Relaxed structures from a DFT study of gaseous TiMe; name: methyltitanium

They can include metastable forms and fragments. An ion may have rearranged or come apart. Learned potentials proposed many of the starting structures.

The neutral form of TiMe (1 C, 3 H and 1 Ti atoms, quartet), relaxed in ωB97X-D3(BJ):
5
pbc="F F F"
Ti -0.779 0.515 -1.71
C 0.073 -0.048 0.16
H 0.169 -1.14 0.25
H 1.078 0.378 0.294
H -0.54 0.295 1.006

The cation of TiMe (1 C, 3 H and 1 Ti atoms, charge +1, triplet), relaxed in ωB97X-D3(BJ):
5
pbc="F F F"
Ti -0.873 -0.282 1.644
C 0.082 0.027 -0.153
H -0.539 -0.318 -0.99
H 1.034 -0.519 -0.193
H 0.296 1.092 -0.307

The anion of TiMe (1 C, 3 H and 1 Ti atoms, charge -1, triplet), relaxed in ωB97X-D3(BJ):
5
pbc="F F F"
Ti -0.79 0.527 -1.763
C 0.076 -0.051 0.171
H 0.177 -1.146 0.262
H 1.082 0.38 0.314
H -0.546 0.289 1.017
